Relaxed structures from a DFT study of the Ga vacancy at the Ga core of the 90° Shockley partial in GaAs (F-43m)

They can include metastable forms and reference structures, such as a clean host or a free molecule. Learned potentials proposed many of the starting structures, and made any amorphous part.

The defect in the dipole's cell (As288Ga287, charge -1), relaxed in r2SCAN:
575
Lattice="19.6274 -19.6999 0.0151 21.968 19.6999 -0.0305 0 0 16.0337" pbc="T T T"
As 10.983 -10.254 0.018
As 17.975 -10.247 0.007
Ga 20.297 -9.435 0.005
As 20.322 -6.975 0.01
As 27.202 -6.989 0.005
Ga 22.64 -6.157 0.006
Ga 29.504 -6.195 0.024
Ga 8.603 -6.108 0.01
As 8.532 -3.66 0.012
As 22.752 -3.695 0.007
As 29.559 -3.736 0.017
Ga 18.153 -2.86 0.001
Ga 25.071 -2.865 -0.002
Ga 8.125 0.385 0.027
As 35.459 2.831 -0.002
As 21.119 2.867 0.001
As 14.348 3.022 -0.004
Ga 23.452 3.703 -0.003
Ga 16.62 3.759 0.021
As 30.602 6.103 0.029
As 16.713 6.196 0.019
As 23.573 6.159 0
Ga 12.141 7.009 -0.005
Ga 19.002 6.997 0.008
Ga 25.904 6.973 0.002
Ga 32.943 6.959 -0.003
As 12.138 9.437 0.002
As 19.028 9.446 0.007
As 25.945 9.433 -0.003
Ga 14.434 10.219 0.034
Ga 21.323 10.271 -0.004
Ga 28.272 10.259 0.007
As 21.291 12.728 -0.011
As 28.254 12.722 -0.01
Ga 16.693 13.473 -0.008
Ga 23.596 13.552 -0.017
Ga 18.859 16.804 -0.026
Ga 30.585 3.619 0.085
As 14.408 12.658 0.074
Ga 31.871 -3.009 0.216
Ga 13.84 0.645 0.325
As 32.431 -0.62 0.722
Ga 11.603 0.582 1.36
As 34.73 -0.608 1.737
As 12.252 -3.584 1.875
Ga 24.294 0.424 1.936
Ga 39.315 0.436 1.942
As 10.972 2.937 1.902
Ga 6.529 3.745 1.931
Ga 8.718 7.017 1.948
As 22.014 19.283 1.931
As 17.007 -16.812 1.998
Ga 19.318 -15.987 1.996
As 19.189 -13.533 2.002
As 26.064 -13.512 1.981
Ga 14.482 -12.737 2.01
Ga 21.5 -12.721 1.996
As 14.469 -10.255 2.004
As 21.449 -10.264 2.005
As 28.31 -10.25 1.997
Ga 30.616 -9.494 2.013
Ga 9.82 -9.388 2.026
Ga 16.805 -9.424 2.012
Ga 23.754 -9.445 2.001
As 30.605 -7.067 2.016
As 16.832 -6.954 2.018
As 23.769 -6.988 2.008
As 9.835 -6.902 2.01
Ga 26.071 -6.174 2.006
Ga 12.187 -6.052 1.954
Ga 19.17 -6.147 2.015
As 5.039 -3.671 2.017
As 19.284 -3.685 2.018
As 26.156 -3.715 2.005
Ga 35.109 -3.027 2.007
Ga 21.623 -2.86 2.007
Ga 28.461 -2.929 2.017
Ga 7.364 -2.793 2.037
Ga 14.676 -2.809 1.998
As 28.776 -0.471 1.954
As 21.933 -0.409 1.985
Ga 4.702 0.417 2.018
Ga 17.483 0.409 2.049
As 4.27 2.865 1.981
As 17.709 2.869 2.017
As 24.621 2.87 1.991
Ga 34.166 3.576 2.005
Ga 20.007 3.696 2.014
Ga 26.997 3.668 1.999
Ga 13.211 3.814 1.982
As 27.084 6.137 2
As 34.109 6.075 1.991
As 13.272 6.242 2.012
As 20.126 6.154 2.011
Ga 29.434 6.942 2.039
Ga 15.571 6.99 2.021
Ga 22.431 6.986 2.007
As 15.584 9.428 2.033
As 22.473 9.446 2.003
As 29.464 9.428 2.01
Ga 17.873 10.246 2.012
Ga 24.787 10.272 2
As 17.838 12.696 2.008
As 24.767 12.732 1.991
Ga 20.124 13.53 1.993
Ga 27.086 13.57 1.994
As 20.018 15.986 1.977
Ga 22.302 16.822 1.966
Ga 32.891 -6.293 2.12
As 15.203 -0.399 2.079
As 7.075 -0.337 2.12
As 31.71 2.773 2.137
As 32.855 -3.861 2.242
Ga 31.026 0.4 2.451
As 11.779 -0.375 3.659
Ga 11.207 -2.758 3.926
As 38.108 -0.421 3.893
Ga 27.623 0.405 3.909
Ga 35.717 0.42 3.87
Ga 9.871 3.809 3.913
As 9.851 6.242 3.95
As 20.459 -16.825 4.003
Ga 22.754 -16 3.999
As 15.69 -13.536 4.01
As 22.634 -13.548 4.006
Ga 18.017 -12.714 4.008
Ga 24.926 -12.729 3.999
As 10.986 -10.267 4.022
As 17.976 -10.253 4.014
As 24.873 -10.28 4.009
Ga 27.164 -9.473 4.003
Ga 13.311 -9.39 4.009
Ga 20.299 -9.44 4.011
As 20.321 -6.98 4.017
As 27.156 -7.039 4.012
As 13.328 -6.908 3.992
Ga 29.464 -6.326 4.018
Ga 22.638 -6.16 4.013
Ga 15.68 -6.107 4.031
Ga 8.68 -6.005 4.017
As 29.455 -3.911 4.006
As 36.244 -3.759 4.029
As 22.743 -3.699 4.012
As 15.775 -3.642 4.047
As 8.709 -3.502 4.013
Ga 3.793 -2.881 4.001
Ga 25.058 -2.877 4.006
Ga 18.15 -2.849 4.032
As 3.461 -0.425 3.962
As 25.316 -0.421 3.983
Ga 1.149 0.419 3.965
Ga 20.85 0.417 4.039
As 28.139 2.827 4.028
As 14.287 2.871 3.971
As 21.144 2.869 4.015
As 35.434 2.862 3.99
As 7.586 3.001 3.971
Ga 16.575 3.682 4.015
Ga 23.473 3.7 4.004
Ga 37.777 3.705 3.969
As 16.68 6.14 4.021
As 23.591 6.162 4.005
Ga 32.944 6.943 4.005
Ga 12.141 7.021 4.009
Ga 18.976 6.961 4.013
Ga 25.921 6.985 4.003
As 19.011 9.415 4.011
As 12.131 9.452 4.017
As 25.969 9.455 3.999
Ga 14.439 10.201 4.044
Ga 21.307 10.25 4.006
Ga 28.302 10.298 4.006
As 21.274 12.707 3.998
As 28.311 12.78 3.992
Ga 16.692 13.488 4.019
Ga 23.576 13.532 3.99
As 23.462 15.986 3.977
Ga 18.861 16.824 3.973
As 18.505 -0.405 4.098
Ga 14.061 0.396 4.072
Ga 30.566 3.61 4.132
As 30.596 6.095 4.071
As 14.425 12.632 4.082
Ga 31.665 -3.036 4.245
Ga 8.091 0.607 4.208
As 31.146 -0.633 4.772
Ga 10.308 0.605 5.285
As 28.839 -0.617 5.766
As 34.789 -0.474 5.918
Ga 39.271 0.423 5.917
As 10.939 2.924 5.899
As 21.996 19.287 5.942
As 16.981 -16.821 6.01
Ga 19.299 -15.996 6.012
As 19.177 -13.54 6.018
As 26.056 -13.51 6.02
Ga 14.52 -12.697 6.019
Ga 21.49 -12.728 6.017
As 21.439 -10.271 6.02
As 28.311 -10.253 6.007
As 14.489 -10.23 6.014
Ga 23.745 -9.456 6.018
Ga 30.611 -9.476 6.034
Ga 9.821 -9.399 6.024
Ga 16.821 -9.416 6.022
As 16.848 -6.955 6.028
As 23.755 -7.002 6.021
As 30.603 -7.045 6.043
As 9.831 -6.913 6.019
Ga 26.058 -6.205 6.021
Ga 12.178 -6.056 6.014
Ga 19.182 -6.147 6.026
As 26.118 -3.756 6.019
As 5.003 -3.708 5.998
As 19.297 -3.69 6.033
As 12.229 -3.575 6.02
Ga 28.417 -3.022 5.991
Ga 21.633 -2.866 6.025
Ga 35.084 -2.938 6.016
Ga 7.312 -2.824 5.983
As 6.75 -0.414 5.997
Ga 4.48 0.406 6.004
Ga 24.27 0.434 6.016
As 4.248 2.87 5.994
As 17.684 2.862 6.028
As 24.604 2.879 6.019
Ga 6.513 3.748 5.999
Ga 13.227 3.709 5.979
Ga 19.998 3.682 6.017
Ga 26.964 3.695 6.007
Ga 34.247 3.692 6.033
As 20.116 6.143 6.017
As 13.256 6.163 5.997
As 27.072 6.155 6.015
As 34.164 6.152 6.007
Ga 8.717 7.007 5.966
Ga 15.551 6.958 6.025
Ga 22.426 6.972 6.009
Ga 29.418 6.968 6.047
As 15.573 9.403 6.044
As 22.466 9.431 6.008
As 29.458 9.443 6.018
Ga 17.866 10.221 6.015
Ga 24.781 10.252 6.003
As 17.84 12.669 6.011
As 24.751 12.711 5.993
Ga 20.118 13.53 6
Ga 27.068 13.539 5.987
As 20.01 15.989 5.983
Ga 22.294 16.825 5.978
Ga 32.899 -6.284 6.095
Ga 14.632 -2.779 6.073
As 21.943 -0.416 6.051
Ga 17.296 0.417 6.097
As 31.915 2.827 6.149
As 32.869 -3.849 6.172
As 14.909 -0.331 6.231
Ga 32.557 0.446 6.452
As 10.169 -0.406 7.546
Ga 10.814 -2.774 7.917
Ga 27.881 0.418 7.903
Ga 35.943 0.393 7.878
Ga 9.882 3.775 7.919
As 20.462 -16.827 8.021
Ga 22.762 -16.005 8.022
As 15.692 -13.53 8.026
As 22.645 -13.547 8.023
Ga 18.017 -12.709 8.026
Ga 24.937 -12.708 8.029
As 10.985 -10.258 8.033
As 24.892 -10.256 8.026
As 17.976 -10.248 8.029
Ga 13.315 -9.402 8.023
Ga 20.298 -9.436 8.027
Ga 27.193 -9.447 8.019
As 20.323 -6.976 8.033
As 27.203 -6.994 8.025
As 13.342 -6.925 8.013
Ga 22.641 -6.158 8.029
Ga 29.504 -6.197 8.04
Ga 8.598 -6.131 8.021
Ga 15.691 -6.12 8.037
As 36.233 -3.789 8.004
As 8.507 -3.68 8.003
As 22.753 -3.696 8.03
As 29.56 -3.738 8.032
Ga 3.813 -2.877 8.011
Ga 18.155 -2.861 8.043
Ga 25.072 -2.865 8.019
As 25.486 -0.422 7.95
As 38.243 -0.432 7.957
Ga 1.13 0.413 8.019
Ga 7.897 0.369 7.971
Ga 20.782 0.416 8.04
As 35.459 2.829 8.017
As 7.649 2.854 7.964
As 21.114 2.863 8.032
As 28.179 2.856 7.986
As 14.338 2.984 8.018
Ga 16.617 3.739 8.03
Ga 23.449 3.699 8.022
Ga 37.775 3.713 8
As 30.603 6.102 8.045
As 9.844 6.209 7.963
As 16.7 6.179 8.031
As 23.571 6.155 8.02
Ga 12.139 6.986 7.995
Ga 18.992 6.984 8.021
Ga 25.902 6.969 8.02
Ga 32.944 6.956 8.012
As 12.133 9.419 8.007
As 19.019 9.434 8.023
As 25.943 9.429 8.013
Ga 14.429 10.209 8.047
Ga 21.315 10.26 8.011
Ga 28.27 10.251 8.022
As 21.28 12.717 8.005
As 28.246 12.713 8
Ga 16.689 13.468 8.009
Ga 23.583 13.538 7.997
As 23.475 15.995 7.983
Ga 18.857 16.802 7.992
As 15.794 -3.66 8.054
As 3.473 -0.422 8.056
As 18.437 -0.413 8.087
Ga 30.586 3.618 8.101
As 14.405 12.651 8.088
Ga 31.872 -3.01 8.232
Ga 13.797 0.608 8.298
As 32.434 -0.621 8.737
Ga 11.525 0.593 9.28
As 34.731 -0.61 9.754
As 12.18 -3.513 9.93
As 10.974 2.954 9.904
As 17.004 -16.814 10.023
Ga 19.314 -15.987 10.025
As 26.084 -13.555 10.017
As 19.188 -13.534 10.026
Ga 14.48 -12.739 10.031
Ga 21.498 -12.721 10.025
As 14.469 -10.257 10.03
As 21.45 -10.265 10.027
As 28.317 -10.276 10.017
Ga 30.618 -9.505 10.024
Ga 9.819 -9.397 10.039
Ga 16.805 -9.426 10.035
Ga 23.755 -9.446 10.03
As 30.605 -7.075 10.028
As 16.834 -6.958 10.048
As 23.772 -6.99 10.029
As 9.827 -6.912 10.023
Ga 19.172 -6.15 10.038
Ga 26.074 -6.177 10.025
Ga 12.162 -6.009 9.983
As 5.016 -3.693 10.021
As 26.161 -3.718 10.022
Ga 35.108 -3.03 10.024
Ga 21.623 -2.863 10.031
Ga 28.464 -2.931 10.034
Ga 7.34 -2.846 10.04
Ga 14.615 -2.778 10.035
As 28.783 -0.473 9.968
As 21.937 -0.413 10.021
Ga 4.669 0.413 10.05
Ga 24.298 0.423 9.96
Ga 39.298 0.433 9.98
As 4.298 2.864 10.009
As 17.667 2.862 10.048
As 24.621 2.869 10.013
Ga 34.164 3.576 10.022
Ga 6.587 3.689 9.991
Ga 19.979 3.685 10.037
Ga 26.997 3.666 10.018
Ga 13.206 3.839 9.984
As 20.11 6.144 10.029
As 27.082 6.134 10.018
As 34.107 6.074 10.009
As 13.266 6.258 10.022
Ga 8.736 6.983 9.99
Ga 15.569 6.99 10.034
Ga 22.418 6.977 10.024
As 15.582 9.427 10.047
As 22.464 9.437 10.019
As 29.462 9.424 10.027
Ga 17.87 10.244 10.028
Ga 24.779 10.261 10.015
As 17.835 12.693 10.025
As 24.755 12.721 10.005
Ga 20.121 13.526 10.012
Ga 27.075 13.549 10.006
As 20.015 15.981 9.996
Ga 22.298 16.816 9.99
As 21.99 19.275 9.991
Ga 32.89 -6.297 10.135
As 19.285 -3.69 10.051
As 7.057 -0.391 10.109
Ga 17.331 0.412 10.122
Ga 29.433 6.939 10.055
As 14.978 -0.351 10.213
As 31.711 2.773 10.154
As 32.855 -3.865 10.257
Ga 31.03 0.399 10.467
As 11.056 -0.195 11.622
As 38.094 -0.425 11.923
Ga 27.633 0.404 11.923
Ga 35.707 0.419 11.892
As 20.479 -16.824 12.023
Ga 22.78 -16.005 12.025
As 22.646 -13.553 12.026
As 15.687 -13.54 12.029
Ga 18.014 -12.717 12.028
Ga 24.947 -12.748 12.026
As 10.982 -10.264 12.04
As 17.977 -10.257 12.032
As 24.882 -10.295 12.027
Ga 27.172 -9.484 12.021
Ga 13.302 -9.375 12.022
Ga 20.298 -9.443 12.03
As 20.326 -6.985 12.034
As 27.16 -7.047 12.028
As 13.312 -6.886 12.008
Ga 29.467 -6.332 12.033
Ga 22.64 -6.16 12.03
Ga 8.655 -6.058 12.032
Ga 15.667 -6.093 12.046
As 29.457 -3.916 12.022
As 36.243 -3.759 12.047
As 22.751 -3.703 12.029
As 8.641 -3.577 12.022
Ga 3.809 -2.888 12.026
Ga 25.064 -2.878 12.022
Ga 18.121 -2.849 12.05
Ga 11.02 -2.654 11.953
As 3.502 -0.432 12.015
As 25.33 -0.424 11.997
Ga 1.175 0.421 12
Ga 8.399 0.51 12.028
As 28.142 2.827 12.044
As 7.749 2.908 11.996
As 14.199 2.941 12.024
As 21.128 2.865 12.031
As 35.429 2.861 12.009
Ga 16.525 3.68 12.041
Ga 23.463 3.695 12.019
Ga 37.772 3.703 11.989
As 16.663 6.141 12.041
As 9.884 6.197 11.983
As 23.582 6.157 12.021
Ga 32.943 6.945 12.022
Ga 12.147 7.034 12.036
Ga 18.963 6.957 12.031
Ga 25.913 6.978 12.02
As 19.008 9.414 12.028
As 25.959 9.445 12.016
As 12.134 9.461 12.031
Ga 21.305 10.249 12.023
Ga 28.29 10.281 12.024
As 21.276 12.707 12.015
As 28.289 12.757 12.008
Ga 16.692 13.489 12.037
Ga 23.579 13.531 12.009
As 23.472 15.986 11.995
Ga 18.861 16.823 11.993
As 15.739 -3.629 12.066
As 18.451 -0.404 12.115
Ga 20.815 0.416 12.051
Ga 13.616 0.523 12.149
Ga 30.568 3.611 12.148
Ga 10.026 3.75 12.059
As 30.596 6.096 12.088
Ga 14.443 10.203 12.061
As 14.426 12.634 12.099
Ga 31.667 -3.038 12.261
As 31.148 -0.635 12.788
As 28.843 -0.62 13.782
As 34.782 -0.474 13.938
Ga 39.277 0.425 13.934
As 16.984 -16.82 14.024
Ga 19.304 -15.997 14.024
As 26.096 -13.558 14.022
As 19.179 -13.541 14.032
Ga 14.516 -12.695 14.032
Ga 21.492 -12.73 14.03
As 21.442 -10.272 14.035
As 28.319 -10.262 14.024
As 14.486 -10.228 14.021
Ga 23.747 -9.455 14.026
Ga 9.818 -9.395 14.045
Ga 16.819 -9.416 14.033
As 16.847 -6.957 14.032
As 23.758 -7.002 14.035
As 9.825 -6.911 14.04
Ga 19.181 -6.15 14.035
Ga 26.06 -6.205 14.033
Ga 12.154 -6 14.014
As 26.122 -3.757 14.034
As 5.031 -3.688 14.025
As 19.296 -3.695 14.034
As 12.143 -3.515 14.025
Ga 28.42 -3.024 14.007
Ga 21.633 -2.868 14.033
Ga 35.082 -2.938 14.034
Ga 7.354 -2.823 14.018
As 7.066 -0.37 13.971
As 21.953 -0.42 14.039
Ga 4.697 0.416 13.965
Ga 24.277 0.434 14.019
As 10.994 2.69 13.998
As 4.309 2.864 13.999
As 17.656 2.866 14.042
As 24.605 2.879 14.03
Ga 6.602 3.678 14.02
Ga 19.979 3.681 14.029
Ga 26.964 3.695 14.021
Ga 13.12 3.778 14.048
As 20.11 6.144 14.033
As 13.266 6.215 14.033
As 27.071 6.155 14.031
As 34.161 6.154 14.024
Ga 8.745 6.995 13.988
Ga 22.422 6.973 14.025
As 22.468 9.435 14.025
As 29.455 9.443 14.037
Ga 17.873 10.233 14.033
Ga 24.784 10.259 14.021
As 17.847 12.679 14.029
As 24.762 12.721 14.012
Ga 20.125 13.536 14.017
Ga 27.082 13.552 14.011
As 20.02 15.994 14.001
Ga 22.307 16.827 13.997
As 22.007 19.287 13.961
Ga 30.615 -9.476 14.055
As 30.605 -7.045 14.061
Ga 32.9 -6.284 14.113
Ga 14.548 -2.756 14.071
Ga 17.192 0.429 14.078
Ga 34.243 3.693 14.051
Ga 15.559 6.978 14.051
Ga 29.417 6.969 14.065
As 15.582 9.42 14.064
As 32.869 -3.849 14.191
As 14.749 -0.294 14.204
As 31.912 2.828 14.167
Ga 32.553 0.446 14.472
As 10.383 -0.323 15.546
Ga 27.88 0.418 15.918
Ga 35.941 0.395 15.892
Ga 9.961 3.776 15.885
As 20.475 -16.827 16.021
Ga 22.776 -16.011 16.017
As 22.653 -13.551 16.026
As 15.691 -13.528 16.038
Ga 18.016 -12.707 16.038
Ga 24.944 -12.709 16.008
As 24.894 -10.256 16.026
Ga 13.313 -9.398 16.025
Ga 27.192 -9.439 16.025
As 13.34 -6.925 15.996
Ga 15.688 -6.119 16.033
As 36.235 -3.785 16.021
As 15.792 -3.66 16.017
Ga 3.842 -2.861 16.033
Ga 10.813 -2.668 16.014
As 3.581 -0.401 16.009
As 18.461 -0.412 16.018
As 25.484 -0.421 15.961
As 38.24 -0.431 15.967
Ga 1.203 0.418 15.997
Ga 20.798 0.419 16.013
As 7.708 2.864 16.023
As 28.178 2.856 16.002
Ga 37.775 3.715 16.012
As 9.858 6.213 15.996
As 23.497 16.01 16.002
